Relaxed structures: Fm-3m NaCl(110) on P63/mmc AgAlO2(10-10)

3 cells of NaCl(110) on 2 of AgAlO2(10-10), with [001] along [1-210]; the film is strained by +3.8% and +3.4% in the plane and −2.5% along its normal. The learned potential PET-MAD placed the film on the substrate, for up to three pairs of terminations. DFT then relaxed up to 6 Å on each side of the interface, with the rest of the substrate held and the rest of the film rigid, and the same atoms of each slab alone.

The interface (32 Ag, 32 Al, 30 Cl, 30 Na and 64 O atoms), relaxed in r2SCAN+rVV10:
188
Lattice="5.7384 0 0 0 12.2236 0 0 0 51.84" pbc="T T F"
Ag 0.002 3.053 6.703
Ag 2.872 3.053 6.703
O 2.868 0.948 6.884
O 5.737 0.948 6.884
O 2.867 5.158 6.884
O 5.737 5.158 6.884
Al 1.434 0.211 7.721
Al 4.303 0.211 7.721
Al 1.434 5.895 7.72
Al 4.303 5.895 7.72
O 2.868 7.041 8.423
O 5.737 7.041 8.423
Ag 0.001 9.167 8.424
Ag 2.87 9.167 8.424
O 2.868 11.29 8.424
O 5.737 11.29 8.424
Ag 1.435 3.055 9.3
Ag 4.304 3.055 9.3
O 1.435 0.957 9.409
O 4.304 0.957 9.409
O 1.434 5.152 9.409
O 4.303 5.152 9.409
Al 0 6.134 10.173
Al 2.869 6.134 10.173
Al 0 12.2 10.174
Al 2.869 12.2 10.174
O 1.435 7.079 10.989
O 4.304 7.079 10.989
Ag 1.436 9.167 10.96
Ag 4.305 9.167 10.96
O 1.434 11.254 10.989
O 4.303 11.254 10.989
O 0 0.942 11.83
O 2.869 0.942 11.83
Ag 0.001 3.056 11.806
Ag 2.87 3.056 11.806
O 0 5.169 11.83
O 2.869 5.169 11.83
Al 1.435 0 12.652
Al 4.304 0 12.652
Al 1.435 6.112 12.652
Al 4.304 6.112 12.652
O 0 7.065 13.48
O 2.869 7.065 13.48
Ag 0 9.168 13.48
Ag 2.869 9.168 13.48
O 0 11.27 13.48
O 2.869 11.27 13.48
O 1.435 0.954 14.308
O 4.304 0.954 14.308
Ag 1.435 3.056 14.308
Ag 4.304 3.056 14.308
O 1.435 5.158 14.308
O 4.304 5.158 14.308
Al 0 0 15.136
Al 2.869 0 15.136
Al 0 6.112 15.136
Al 2.869 6.112 15.136
O 1.435 7.065 15.965
O 4.304 7.065 15.965
Ag 1.435 9.168 15.965
Ag 4.304 9.168 15.965
O 1.435 11.27 15.965
O 4.304 11.27 15.965
O 0 0.954 16.793
O 2.869 0.954 16.793
Ag 0 3.056 16.793
Ag 2.869 3.056 16.793
O 0 5.158 16.793
O 2.869 5.158 16.793
Al 1.435 0 17.621
Al 4.304 0 17.621
Al 1.435 6.112 17.621
Al 4.304 6.112 17.621
O 0 7.065 18.449
O 2.869 7.065 18.449
Ag 0 9.168 18.449
Ag 2.869 9.168 18.449
O 0 11.27 18.449
O 2.869 11.27 18.449
O 1.435 0.954 19.278
O 4.304 0.954 19.278
Ag 1.435 3.056 19.278
Ag 4.304 3.056 19.278
O 1.435 5.158 19.278
O 4.304 5.158 19.278
Al 0 0 20.106
Al 2.869 0 20.106
Al 0 6.112 20.106
Al 2.869 6.112 20.106
O 1.426 7.059 20.925
O 4.307 7.061 20.927
Ag 1.432 9.168 20.94
Ag 4.306 9.171 20.939
O 1.433 11.279 20.938
O 4.313 11.281 20.935
O 0.008 0.971 21.769
O 2.875 0.971 21.766
Ag 2.871 3.062 21.808
Ag 5.738 3.062 21.812
O 2.864 5.152 21.772
O 5.732 5.152 21.776
Al 1.431 0.029 22.586
Al 4.326 0.036 22.584
Al 1.413 6.1 22.584
Al 4.308 6.106 22.586
O 2.852 7.099 23.307
O 2.889 11.27 23.335
O 5.735 7.074 23.408
Ag 2.87 9.183 23.423
Ag 5.735 9.184 23.435
O 0.003 11.298 23.434
O 1.467 0.962 24.3
O 4.309 0.979 24.303
O 1.435 5.184 24.322
O 4.274 5.202 24.316
Ag 1.441 3.077 24.36
Ag 4.301 3.091 24.379
Al 2.858 6.339 24.948
Al 2.886 12.07 24.952
Al 5.714 6.257 25.142
Al 0.018 12.169 25.143
O 4.231 7.15 25.816
O 1.478 7.06 25.885
Ag 1.419 9.188 25.946
O 1.496 11.287 25.862
Ag 4.307 9.281 25.962
O 4.26 11.41 25.967
Cl 0.376 1.416 27.231
Cl 5.488 4.707 27.234
Na 2.241 3.651 27.776
Na 2.902 7.473 27.82
Na 2.64 11.807 27.84
Cl 5.673 8.293 28.337
Na 5.596 5.992 29.704
Cl 2.824 1.814 29.777
Na 5.596 1.9 29.806
Cl 2.707 5.73 29.797
Cl 2.773 10.074 29.897
Na 5.625 10.028 30.146
Cl 5.642 3.888 31.687
Na 2.741 7.915 31.718
Na 2.776 3.854 31.77
Na 2.773 12.063 31.787
Cl 5.647 12.127 31.759
Cl 5.613 7.926 31.881
Cl 2.765 1.85 33.708
Na 5.634 1.85 33.708
Cl 2.765 5.924 33.708
Na 5.634 5.924 33.708
Cl 2.765 9.999 33.708
Na 5.634 9.999 33.708
Na 2.765 3.887 35.622
Cl 5.634 3.887 35.622
Na 2.765 7.962 35.622
Cl 5.634 7.962 35.622
Na 2.765 12.036 35.622
Cl 5.634 12.036 35.622
Cl 2.765 1.85 37.536
Na 5.634 1.85 37.536
Cl 2.765 5.924 37.536
Na 5.634 5.924 37.536
Cl 2.765 9.999 37.536
Na 5.634 9.999 37.536
Na 2.765 3.887 39.45
Cl 5.634 3.887 39.45
Na 2.765 7.962 39.45
Cl 5.634 7.962 39.45
Na 2.765 12.036 39.45
Cl 5.634 12.036 39.45
Na 5.631 1.85 41.333
Na 5.631 5.925 41.333
Na 5.631 9.999 41.333
Cl 2.767 1.849 41.375
Cl 2.767 5.924 41.375
Cl 2.767 9.998 41.375
Cl 5.636 3.888 43.272
Cl 5.636 7.963 43.272
Cl 5.636 12.037 43.272
Na 2.773 3.89 43.358
Na 2.773 7.964 43.358
Na 2.773 12.039 43.358
Na 5.637 1.849 45.005
Na 5.637 5.924 45.005
Na 5.637 9.998 45.005
Cl 2.769 1.85 45.193
Cl 2.769 5.925 45.193
Cl 2.769 9.999 45.193

The strained slab of Fm-3m NaCl(110) alone (30 Cl and 30 Na atoms), relaxed in r2SCAN+rVV10:
60
Lattice="5.7384 0 0 0 12.2236 0 0 0 30.24" pbc="T T F"
Cl 5.635 3.868 6.504
Cl 5.637 7.942 6.502
Cl 5.633 12.018 6.506
Na 2.753 3.873 6.686
Na 2.761 7.945 6.687
Na 2.772 12.023 6.69
Na 5.636 1.833 8.337
Na 5.637 5.904 8.343
Na 5.638 9.979 8.331
Cl 2.765 1.837 8.432
Cl 2.768 5.911 8.429
Cl 2.765 9.985 8.428
Cl 5.639 3.875 10.333
Cl 5.639 7.945 10.333
Cl 5.638 12.022 10.335
Na 2.771 3.877 10.377
Na 2.772 7.949 10.376
Na 2.768 12.023 10.372
Cl 2.772 1.834 12.254
Na 5.641 1.834 12.254
Cl 2.772 5.909 12.254
Na 5.641 5.909 12.254
Cl 2.772 9.983 12.254
Na 5.641 9.983 12.254
Na 2.772 3.872 14.168
Cl 5.641 3.872 14.168
Na 2.772 7.946 14.168
Cl 5.641 7.946 14.168
Na 2.772 12.021 14.168
Cl 5.641 12.021 14.168
Cl 2.772 1.834 16.082
Na 5.641 1.834 16.082
Cl 2.772 5.909 16.082
Na 5.641 5.909 16.082
Cl 2.772 9.983 16.082
Na 5.641 9.983 16.082
Na 2.772 3.872 17.996
Cl 5.641 3.872 17.996
Na 2.772 7.946 17.996
Cl 5.641 7.946 17.996
Na 2.772 12.021 17.996
Cl 5.641 12.021 17.996
Cl 2.774 1.833 19.921
Na 5.638 1.835 19.878
Cl 2.774 5.908 19.921
Na 5.638 5.909 19.878
Cl 2.774 9.982 19.921
Na 5.638 9.984 19.878
Cl 5.643 3.873 21.817
Cl 5.643 7.947 21.817
Cl 5.643 12.022 21.817
Na 2.781 3.874 21.904
Na 2.781 7.948 21.904
Na 2.781 12.023 21.904
Na 5.644 1.833 23.551
Na 5.644 5.908 23.551
Na 5.644 9.982 23.551
Cl 2.777 1.835 23.738
Cl 2.777 5.909 23.738
Cl 2.777 9.984 23.738
